Relaxed structures from a DFT study of Al(C2H5)3 adsorbed on Al/Sc-terminated Al3Sc(111) precovered with 6.9 Cl per nm²

They can include metastable forms and reference structures, such as a clean host or a free molecule. Learned potentials proposed many of the starting structures, and made any amorphous part.

A slab (Al49C6Cl8H15Sc16), relaxed in rev-vdW-DF2 with the first 32 atoms held:
94
Lattice="11.5808 0 0 -5.7904 10.0292 0 0 0 27.5" pbc="T T F"
Sc 0 0 6
Al 2.895 0 6
Sc 5.79 0 6
Al 8.686 0 6
Al -1.448 2.507 6
Al 1.448 2.507 6
Al 4.343 2.507 6
Al 7.238 2.507 6
Sc -2.895 5.015 6
Al 0 5.015 6
Sc 2.895 5.015 6
Al 5.79 5.015 6
Al -4.343 7.522 6
Al -1.448 7.522 6
Al 1.448 7.522 6
Al 4.343 7.522 6
Al 1.448 0.836 8.364
Al 4.343 0.836 8.364
Al 7.238 0.836 8.364
Al 10.133 0.836 8.364
Sc 0 3.343 8.364
Al 2.895 3.343 8.364
Sc 5.79 3.343 8.364
Al 8.686 3.343 8.364
Al -1.448 5.85 8.364
Al 1.448 5.85 8.364
Al 4.343 5.85 8.364
Al 7.238 5.85 8.364
Sc -2.895 8.358 8.364
Al 0 8.358 8.364
Sc 2.895 8.358 8.364
Al 5.79 8.358 8.364
Al -0.006 1.666 10.737
Al 5.764 1.66 10.675
Sc 8.649 1.682 10.723
Al 1.47 4.193 10.683
Sc 5.804 6.72 10.737
Al -4.33 9.228 10.715
Al -1.449 9.192 10.708
Al 1.424 9.21 10.678
Al -1.45 4.168 10.775
Al 4.318 4.19 10.77
Al 7.232 4.199 10.761
Al -2.869 6.695 10.775
Sc 0.017 6.686 10.813
Al 2.883 6.689 10.778
Al 4.329 9.198 10.766
Sc 2.893 1.685 10.855
Al 5.751 5.014 13.022
Al -4.241 7.568 13.019
Al 2.83 9.985 12.992
Sc 5.774 0.012 13.121
Al 10.139 2.441 13.064
Al 1.309 2.548 13.133
Al 7.107 2.519 13.06
Al -0.013 4.885 13.084
Al 4.314 7.521 13.064
Al -1.452 7.594 13.148
Al 4.41 2.535 13.22
Sc 2.863 5.014 13.23
Sc 8.675 4.983 13.169
Al 1.484 7.611 13.187
Al -2.866 9.948 13.178
Sc 5.768 9.998 13.155
Cl 6.993 5.971 14.922
Cl 1.501 0.99 15.023
Cl 8.539 3.035 14.954
Cl -1.236 5.863 14.966
Cl 4.903 8.565 15.081
Cl 3.744 3.569 15.194
Cl 2.015 6.502 15.165
Cl 5.782 0.229 15.531
H -2.407 8.553 16.134
H 8.638 0.549 16.588
H -3.196 7.409 17.239
C -2.56 8.312 17.202
H 3.427 1.656 17.489
H -0.689 7.247 17.527
H 2.217 8.305 17.518
H -3.15 9.139 17.627
C 8.755 0.316 17.659
H 9.816 0.054 17.816
C -1.223 8.126 17.933
Al 0.063 9.652 17.952
H 5.873 2.174 18.112
C 2.006 9.228 18.089
H 8.568 1.252 18.211
C 3.783 1.724 18.53
C 5.28 1.403 18.639
H 3.54 2.741 18.885
H -1.423 7.874 18.993
H 3.175 1.023 19.123
H 2.193 8.965 19.148
H 5.601 1.467 19.696

A slab (Al49C6Cl8H15Sc16), relaxed in rev-vdW-DF2 with the first 32 atoms held:
94
Lattice="11.5808 0 0 -5.7904 10.0292 0 0 0 27.5" pbc="T T F"
Sc 0 0 6
Al 2.895 0 6
Sc 5.79 0 6
Al 8.686 0 6
Al -1.448 2.507 6
Al 1.448 2.507 6
Al 4.343 2.507 6
Al 7.238 2.507 6
Sc -2.895 5.015 6
Al 0 5.015 6
Sc 2.895 5.015 6
Al 5.79 5.015 6
Al -4.343 7.522 6
Al -1.448 7.522 6
Al 1.448 7.522 6
Al 4.343 7.522 6
Al 1.448 0.836 8.364
Al 4.343 0.836 8.364
Al 7.238 0.836 8.364
Al 10.133 0.836 8.364
Sc 0 3.343 8.364
Al 2.895 3.343 8.364
Sc 5.79 3.343 8.364
Al 8.686 3.343 8.364
Al -1.448 5.85 8.364
Al 1.448 5.85 8.364
Al 4.343 5.85 8.364
Al 7.238 5.85 8.364
Sc -2.895 8.358 8.364
Al 0 8.358 8.364
Sc 2.895 8.358 8.364
Al 5.79 8.358 8.364
Sc 2.871 1.641 10.74
Sc 8.656 1.698 10.722
Al -1.474 4.191 10.673
Al 7.231 4.207 10.675
Al -2.896 6.691 10.709
Al 2.893 6.656 10.681
Al -4.366 9.163 10.715
Al 4.343 9.199 10.738
Al -0.01 1.675 10.761
Al 5.768 1.665 10.764
Al 1.44 4.186 10.781
Al 4.321 4.193 10.772
Sc 0.008 6.671 10.814
Al -1.444 9.167 10.779
Al 1.452 9.202 10.775
Sc 5.777 6.68 10.852
Al 4.325 2.542 13.027
Al -1.435 2.58 12.975
Al -2.888 9.915 13.03
Al 8.742 0.029 13.059
Al 1.433 2.528 13.071
Al 7.161 2.617 13.065
Sc 8.672 5.021 13.107
Al 1.555 7.597 13.086
Al 4.236 7.617 13.131
Sc 0.014 0.029 13.154
Sc 5.812 0.023 13.177
Al -0.051 4.935 13.178
Al 5.808 4.949 13.233
Sc 2.884 5.039 13.233
Al -4.253 7.528 13.186
Al -1.512 7.487 13.15
Cl 4.108 0.976 14.925
Cl 7.442 1.121 14.962
Cl 0.1 8.158 14.971
Cl 5.624 8.239 15.02
Cl 0.801 1.499 15.091
Cl 1.159 5.015 15.163
Cl 4.572 5.011 15.203
Cl 8.673 4.771 15.516
H -2.671 8.014 16.036
C -2.934 7.948 17.114
H 6.67 3.428 17.2
H -3.955 8.364 17.189
H -1.098 3.369 17.341
H -1.964 9.872 17.64
H 6.081 5.861 17.725
Al -2.964 6.023 17.664
H -0.429 5.799 17.768
H -0.926 8.449 17.859
C -1.964 8.809 17.94
C 6.599 3.809 18.233
C 6.86 5.32 18.295
C -1.024 3.791 18.357
C -1.232 5.311 18.353
H 5.597 3.539 18.607
H 7.33 3.243 18.831
H -0.035 3.503 18.753
H -1.779 3.278 18.972
H -2.222 8.787 19.011
H 6.748 5.673 19.339
H -1.117 5.706 19.381

A slab (Al49C6Cl8H15Sc16), relaxed in rev-vdW-DF2 with the first 32 atoms held:
94
Lattice="11.5808 0 0 -5.7904 10.0292 0 0 0 27.5" pbc="T T F"
Sc 0 0 6
Al 2.895 0 6
Sc 5.79 0 6
Al 8.686 0 6
Al -1.448 2.507 6
Al 1.448 2.507 6
Al 4.343 2.507 6
Al 7.238 2.507 6
Sc -2.895 5.015 6
Al 0 5.015 6
Sc 2.895 5.015 6
Al 5.79 5.015 6
Al -4.343 7.522 6
Al -1.448 7.522 6
Al 1.448 7.522 6
Al 4.343 7.522 6
Al 1.448 0.836 8.364
Al 4.343 0.836 8.364
Al 7.238 0.836 8.364
Al 10.133 0.836 8.364
Sc 0 3.343 8.364
Al 2.895 3.343 8.364
Sc 5.79 3.343 8.364
Al 8.686 3.343 8.364
Al -1.448 5.85 8.364
Al 1.448 5.85 8.364
Al 4.343 5.85 8.364
Al 7.238 5.85 8.364
Sc -2.895 8.358 8.364
Al 0 8.358 8.364
Sc 2.895 8.358 8.364
Al 5.79 8.358 8.364
Sc 8.665 1.643 10.737
Sc 2.871 1.694 10.726
Al 1.443 4.202 10.673
Al 4.318 4.188 10.683
Al -2.897 6.66 10.684
Al 2.9 6.686 10.701
Al -1.445 9.202 10.733
Al 1.425 9.168 10.715
Al -0.016 1.665 10.764
Al 5.779 1.685 10.768
Al -1.473 4.193 10.768
Al 7.229 4.188 10.776
Sc 5.8 6.67 10.812
Al -4.332 9.198 10.777
Al 4.354 9.167 10.776
Sc -0.008 6.678 10.857
Al 10.114 2.538 13.027
Al 4.332 2.596 13.018
Al 2.917 9.923 13.018
Al 2.959 0.024 13.073
Sc 5.805 0.038 13.148
Al 7.22 2.535 13.058
Al 1.38 2.61 13.062
Sc 2.86 5.031 13.1
Al 4.281 7.49 13.146
Al -4.241 7.594 13.083
Al -1.552 7.621 13.125
Sc 0.031 0.024 13.175
Al -0.009 4.93 13.205
Al 5.715 4.943 13.204
Sc 8.658 5.041 13.23
Al 1.529 7.554 13.158
Cl 9.92 0.979 14.934
Cl 1.667 1.102 14.966
Cl -0.034 8.216 15.012
Cl 5.879 8.165 14.971
Cl 6.654 1.467 15.066
Cl -1.232 5.038 15.185
Cl 6.959 5.024 15.175
Cl 2.379 5.146 15.477
H 4.748 3.313 16.274
H 3.091 7.783 16.542
H 0.537 3.32 17.097
H 3.756 2.281 17.309
C 4.398 3.182 17.317
H 5.154 6.504 17.349
C 3.412 7.79 17.6
Al 3.289 4.787 17.754
H 3.976 8.726 17.758
H 6.206 2.093 17.975
C 4.227 6.535 17.951
C 5.599 2.974 18.249
C 0.752 3.275 18.178
H 6.276 3.844 18.238
H 2.493 7.861 18.204
H 1.319 2.345 18.352
H 0.921 5.421 18.512
C 1.534 4.511 18.65
H -0.218 3.162 18.692
H 4.57 6.607 19.001
H 5.284 2.825 19.294
H 1.711 4.445 19.74

A slab (Al48Cl8Sc16), relaxed in rev-vdW-DF2 with the first 32 atoms held:
72
Lattice="11.5808 0 0 -5.7904 10.0292 0 0 0 27.5" pbc="T T F"
Sc 0 0 6
Al 2.895 0 6
Sc 5.79 0 6
Al 8.686 0 6
Al -1.448 2.507 6
Al 1.448 2.507 6
Al 4.343 2.507 6
Al 7.238 2.507 6
Sc -2.895 5.015 6
Al 0 5.015 6
Sc 2.895 5.015 6
Al 5.79 5.015 6
Al -4.343 7.522 6
Al -1.448 7.522 6
Al 1.448 7.522 6
Al 4.343 7.522 6
Al 1.448 0.836 8.364
Al 4.343 0.836 8.364
Al 7.238 0.836 8.364
Al 10.133 0.836 8.364
Sc 0 3.343 8.364
Al 2.895 3.343 8.364
Sc 5.79 3.343 8.364
Al 8.686 3.343 8.364
Al -1.448 5.85 8.364
Al 1.448 5.85 8.364
Al 4.343 5.85 8.364
Al 7.238 5.85 8.364
Sc -2.895 8.358 8.364
Al 0 8.358 8.364
Sc 2.895 8.358 8.364
Al 5.79 8.358 8.364
Al -0.005 1.67 10.733
Al 5.766 1.66 10.683
Sc 8.653 1.685 10.726
Al 1.467 4.192 10.687
Sc 5.804 6.719 10.736
Al -4.332 9.229 10.714
Al -1.443 9.198 10.706
Al 1.422 9.216 10.679
Al -1.45 4.17 10.77
Al 4.32 4.189 10.769
Al 7.232 4.196 10.763
Al -2.871 6.691 10.774
Sc 0.017 6.689 10.818
Al 2.886 6.684 10.775
Al 4.329 9.2 10.762
Sc 2.896 1.684 10.857
Al 5.752 5.008 13.021
Al -4.248 7.567 13.013
Al 2.83 9.987 12.985
Al 10.144 2.449 13.069
Al 1.312 2.547 13.128
Al 7.111 2.509 13.073
Al -0.012 4.887 13.077
Al 4.316 7.521 13.062
Al -1.472 7.575 13.122
Sc 5.765 10 13.149
Sc 5.77 0.001 13.175
Al 4.414 2.532 13.228
Sc 2.868 5.008 13.232
Sc 8.673 4.977 13.176
Al 1.504 7.601 13.166
Al -2.88 9.945 13.161
Cl 6.992 5.982 14.93
Cl 1.518 0.963 15.021
Cl 8.572 3.035 14.976
Cl -1.27 5.956 14.972
Cl 4.881 8.584 15.087
Cl 3.725 3.55 15.206
Cl 2.009 6.503 15.159
Cl -0.141 9.928 15.517
